Relaxed structures: Pm-3m SmRh(110) on Im-3m Mo(110)

4 cells of SmRh(110) on 9 of Mo(110), with [1-1-2] along [1-15]; the film is strained by −3.7% and −3.7% in the plane and +3.8% along its normal. The learned potential PET-MAD placed the film on the substrate, for up to three pairs of terminations. DFT then relaxed up to 6 Å on each side of the interface, with the rest of the substrate held and the rest of the film rigid, and the same atoms of each slab alone.

The interface (54 Mo, 20 Rh and 20 Sm atoms), relaxed in r2SCAN+rVV10:
94
Lattice="-2.727 -7.713 0 8.1809 0 0 0 0 38.4" pbc="T T F"
Mo -1.819 -6.425 7.51
Mo 0.908 -6.425 7.51
Mo 3.635 -6.425 7.51
Mo -0.001 -3.854 7.51
Mo 2.726 -3.854 7.51
Mo 5.453 -3.854 7.51
Mo 1.817 -1.283 7.51
Mo 4.544 -1.283 7.51
Mo 7.271 -1.283 7.51
Mo -0.909 -5.142 9.63
Mo 1.818 -5.142 9.63
Mo 4.545 -5.142 9.63
Mo 0.909 -2.571 9.63
Mo 3.636 -2.571 9.63
Mo 6.363 -2.571 9.63
Mo 0 0 9.63
Mo 2.727 0 9.63
Mo 5.454 0 9.63
Mo -1.818 -6.428 11.856
Mo 0.909 -6.428 11.856
Mo 3.636 -6.428 11.856
Mo 0 -3.857 11.856
Mo 2.727 -3.857 11.856
Mo 5.454 -3.857 11.856
Mo 1.818 -1.286 11.856
Mo 4.545 -1.286 11.856
Mo 7.272 -1.286 11.856
Mo -2.726 -7.711 14.093
Mo 2.736 -7.709 14.086
Mo -0.902 -5.135 14.09
Mo 1.821 -5.148 14.087
Mo 4.549 -5.141 14.09
Mo 0.908 -2.566 14.09
Mo 3.634 -2.562 14.088
Mo 6.362 -2.573 14.09
Mo 2.719 -0.001 14.084
Mo -1.812 -6.433 16.325
Mo 0.933 -6.427 16.293
Mo 3.654 -6.422 16.303
Mo -0.004 -3.856 16.291
Mo 2.73 -3.85 16.302
Mo 5.468 -3.847 16.285
Mo 1.806 -1.276 16.3
Mo 4.535 -1.277 16.288
Mo 7.269 -1.266 16.324
Mo 1.854 -5.182 18.406
Mo 3.585 -2.552 18.385
Mo -2.716 -7.692 18.481
Mo 0.027 -7.649 18.536
Mo -0.854 -5.117 18.463
Mo 4.617 -5.083 18.525
Mo 0.848 -2.603 18.52
Mo 6.331 -2.565 18.471
Mo 5.436 -0.062 18.56
Rh 3.702 -6.15 20.574
Rh 1.796 -1.445 20.557
Rh 1.339 -7.543 20.872
Rh -1.328 -3.795 20.918
Sm -1.531 -6.475 21.205
Sm 1.339 -4.509 21.222
Sm 4.233 -2.9 21.187
Sm 7.071 -1.088 21.207
Sm 2.758 -6.66 23.525
Sm 2.75 -0.86 23.547
Sm 5.456 -4.717 23.742
Rh 5.484 -7.608 23.831
Rh 0.017 -5.682 23.753
Rh 2.756 -3.751 23.832
Sm 0.042 -2.794 23.777
Rh 5.496 -1.833 23.781
Rh 1.39 -7.609 26.25
Sm -1.337 -6.645 26.25
Rh 4.117 -5.681 26.25
Sm 1.39 -4.717 26.25
Rh 6.844 -3.753 26.25
Sm 4.117 -2.789 26.25
Rh 1.39 -1.825 26.25
Sm 6.844 -0.86 26.25
Sm 2.757 -6.645 28.682
Sm 5.484 -4.717 28.682
Sm 0.03 -2.789 28.682
Sm 2.757 -0.86 28.682
Rh 5.481 -7.612 28.768
Rh 0.027 -5.683 28.768
Rh 2.754 -3.755 28.768
Rh 5.481 -1.827 28.768
Rh 1.395 -7.612 30.927
Rh 4.122 -5.683 30.927
Rh 6.849 -3.755 30.927
Rh 1.395 -1.827 30.927
Sm -1.334 -6.646 31.208
Sm 1.393 -4.717 31.208
Sm 4.12 -2.789 31.208
Sm 6.846 -0.861 31.208

The strained slab of Pm-3m SmRh(110) alone (20 Rh and 20 Sm atoms), relaxed in r2SCAN+rVV10:
40
Lattice="-2.727 -7.713 0 8.1809 0 0 0 0 23.04" pbc="T T F"
Sm -1.313 -6.614 6.335
Sm 1.414 -4.686 6.335
Sm 4.141 -2.757 6.335
Sm 6.868 -0.829 6.335
Rh 1.414 -7.578 6.663
Rh 4.141 -5.65 6.663
Rh -1.313 -3.722 6.663
Rh 1.414 -1.794 6.663
Rh -2.676 -7.578 8.863
Rh 0.05 -5.65 8.863
Rh 2.777 -3.722 8.863
Rh 5.505 -1.793 8.863
Sm 2.777 -6.614 8.967
Sm 5.504 -4.686 8.967
Sm 0.05 -2.757 8.967
Sm 2.777 -0.829 8.967
Rh 1.414 -7.578 11.521
Sm -1.313 -6.614 11.521
Rh 4.14 -5.649 11.521
Sm 1.414 -4.685 11.521
Rh -1.313 -3.721 11.521
Sm 4.141 -2.757 11.521
Rh 1.414 -1.793 11.521
Sm 6.867 -0.829 11.521
Rh -2.676 -7.58 14.039
Sm 2.781 -6.613 13.953
Rh 0.051 -5.652 14.039
Sm 5.508 -4.685 13.953
Rh 2.778 -3.723 14.039
Sm 0.054 -2.757 13.953
Rh 5.505 -1.795 14.039
Sm 2.781 -0.829 13.953
Rh 1.419 -7.58 16.198
Rh 4.146 -5.652 16.198
Rh -1.308 -3.723 16.198
Rh 1.419 -1.795 16.198
Sm -1.311 -6.614 16.479
Sm 1.417 -4.686 16.479
Sm 4.143 -2.757 16.479
Sm 6.87 -0.829 16.479
